Relaxed structures from a DFT study of Ge on Ga's site at the intrinsic stacking fault on (111) in GaAs (F-43m)

They can include metastable forms, forms that only their symmetry keeps from distorting, and reference structures, such as a clean host or a free molecule. Many lattices were held, and may come from another functional. Learned potentials proposed many of the starting structures, and made any amorphous part.

A periodic cell with the fault and a point defect at one site (96 As, 95 Ga and 1 Ge atoms, charge +1), relaxed in r2SCAN:
192
Lattice="12.0318 -6.9465 0 0 13.8931 0 0 0 26.2312" pbc="T T T"
Ga 10.041 -3.445 0.003
Ga 4.025 -0.025 0.003
Ga 1.99 3.501 0.003
Ga 9.996 3.474 0.004
Ga 8.005 6.921 0.003
Ga 2.035 10.42 0.003
As 6.016 -3.473 2.441
As 10.019 -3.465 2.448
As 0 0.001 2.448
As 4.02 0.004 2.448
As 8.02 0.002 2.441
As 2.012 3.482 2.448
As 6.015 3.474 2.442
As 10.023 3.464 2.448
As -0.001 6.948 2.442
As 4.009 6.947 2.441
As 8.011 6.95 2.448
As 2.008 10.41 2.447
Ga 8.016 -4.627 3.271
Ga 2.035 -1.175 3.259
Ga 6.025 -1.162 3.27
Ga 10.025 -1.147 3.27
Ga 4.015 2.319 3.271
Ga 8.012 2.311 3.27
Ga -0.001 2.351 3.259
Ga 2.005 5.8 3.27
Ga 6.006 5.786 3.27
Ga 9.997 5.772 3.259
Ga 0 9.257 3.271
Ga 4.019 9.257 3.27
As 8.019 -4.629 5.719
As 1.999 -1.154 5.711
As 6.017 -1.155 5.719
As 10.025 -1.157 5.719
As 0 2.309 5.711
As 4.012 2.317 5.72
As 8.021 2.316 5.719
As 2.006 5.789 5.719
As 6.015 5.79 5.719
As 10.033 5.793 5.711
As 0 9.261 5.72
As 4.01 9.262 5.719
Ga 10.024 -5.786 6.536
Ga 4.011 -2.315 6.531
Ga 8.021 -2.314 6.539
Ga 2.008 1.16 6.537
Ga 6.017 1.159 6.54
Ga 10.026 1.158 6.54
Ga 0 4.631 6.531
Ga 4.011 4.633 6.54
Ga 8.022 4.633 6.531
Ga 2.006 8.104 6.54
Ga 6.015 8.105 6.539
Ga 0 11.575 6.536
As 10.028 -5.789 8.986
As 4.007 -2.313 8.983
As 8.021 -2.314 8.989
As 2.005 1.157 8.987
As 6.016 1.159 8.989
As 10.027 1.158 8.989
As 0 4.628 8.983
As 4.011 4.631 8.989
As 8.024 4.634 8.983
As 2.005 8.104 8.989
As 6.015 8.105 8.988
As 0 11.579 8.987
Ga 6.014 -3.471 9.808
Ga 10.027 -3.473 9.81
Ga 0 0.001 9.811
Ga 4.011 0.001 9.811
Ga 8.021 0.001 9.812
Ga 2.005 3.474 9.811
Ga 6.018 3.476 9.809
Ga 10.027 3.474 9.811
Ga 0 6.945 9.809
Ga 4.011 6.947 9.812
Ga 8.021 6.948 9.81
Ga 2.006 10.42 9.811
As 6.014 -3.472 12.274
As 10.026 -3.473 12.275
As 0 0 12.277
As 4.01 0 12.276
As 8.021 0.001 12.276
As 2.005 3.473 12.276
As 6.017 3.475 12.275
As 10.027 3.474 12.276
As 0 6.945 12.275
As 4.01 6.947 12.276
As 8.021 6.947 12.275
As 2.005 10.42 12.276
Ga 10.025 -5.788 13.099
Ga 4.01 -2.315 13.101
Ga 8.02 -2.315 13.098
Ga 2.005 1.158 13.101
Ga 6.015 1.159 13.099
Ga 10.027 1.158 13.099
Ga -0.001 4.631 13.101
Ga 4.01 4.631 13.099
Ga 8.021 4.632 13.101
Ga 2.004 8.104 13.099
Ga 6.015 8.105 13.098
Ga 0 11.578 13.1
As 10.027 -5.788 15.567
As 4.012 -2.316 15.57
As 8.022 -2.315 15.566
As 2.006 1.159 15.569
As 6.017 1.158 15.567
As 10.027 1.159 15.567
As 0.001 4.633 15.569
As 4.011 4.631 15.567
As 8.02 4.631 15.569
As 2.006 8.105 15.567
As 6.016 8.105 15.565
As 0.001 11.578 15.568
Ga 6.019 -3.474 16.385
Ga 10.027 -3.472 16.383
Ga 0 0.001 16.382
Ga 4.013 0.001 16.383
Ga 8.022 0.001 16.383
Ga 2.006 3.475 16.384
Ga 6.015 3.473 16.386
Ga 10.027 3.474 16.383
Ga 0.001 6.95 16.386
Ga 4.012 6.947 16.383
Ga 8.021 6.948 16.383
Ga 2.007 10.42 16.383
As 6.02 -3.475 18.844
As 10.026 -3.471 18.841
As 0 0 18.84
As 4.013 0 18.842
As 8.021 0 18.841
As 2.006 3.475 18.842
As 6.012 3.471 18.845
As 10.025 3.472 18.842
As 4.011 6.946 18.841
As 8.019 6.946 18.841
As 0 6.951 18.845
As 2.007 10.418 18.842
Ga 2.007 -1.158 19.645
Ga 0 2.318 19.645
Ga 10.025 5.788 19.644
Ga 8.026 -4.634 19.659
Ga 6.019 -1.159 19.654
Ga 10.028 -1.155 19.655
Ga 4.007 2.313 19.659
Ga 8.019 2.315 19.655
Ga 2.005 5.792 19.655
Ga 6.014 5.787 19.654
Ga 0.001 9.268 19.659
Ga 4.014 9.261 19.654
As 8.026 -4.633 22.126
As 2.013 -1.162 22.109
As 6.019 -1.159 22.115
As 10.026 -1.153 22.116
As 0 2.325 22.109
As 4.006 2.314 22.126
As 8.017 2.314 22.116
As 2.005 5.793 22.116
As 6.012 5.787 22.115
As 10.019 5.784 22.108
As 0 9.267 22.126
As 4.014 9.26 22.115
Ga 10.041 -5.797 22.906
Ga 4.02 -2.32 22.929
Ga 8.026 -2.314 22.934
Ga 1.992 1.15 22.908
Ga 6.014 1.154 22.934
Ga 10.023 1.162 22.935
Ga 0 4.642 22.929
Ga 4.006 4.633 22.935
Ga 8.013 4.627 22.929
Ga 2.009 8.109 22.934
Ga 6.018 8.1 22.934
Ga 0.001 11.594 22.907
As 10.022 -5.785 25.394
As 4.022 -2.321 25.389
As 8.027 -2.319 25.392
As 2.006 1.159 25.395
As 6.008 1.155 25.393
As 10.027 1.167 25.393
As 0 4.647 25.389
As 4.003 4.627 25.393
As 8.008 4.624 25.388
As 2.004 8.113 25.392
As 6.023 8.102 25.392
As -0.001 11.576 25.395
Ge 12.029 -6.945 26.22
Ga 6.027 -3.478 26.221
Ga 8.021 0.001 26.221
Ga 6.004 3.467 26.222
Ga 4.011 6.947 26.221
Ga 0 6.961 26.222
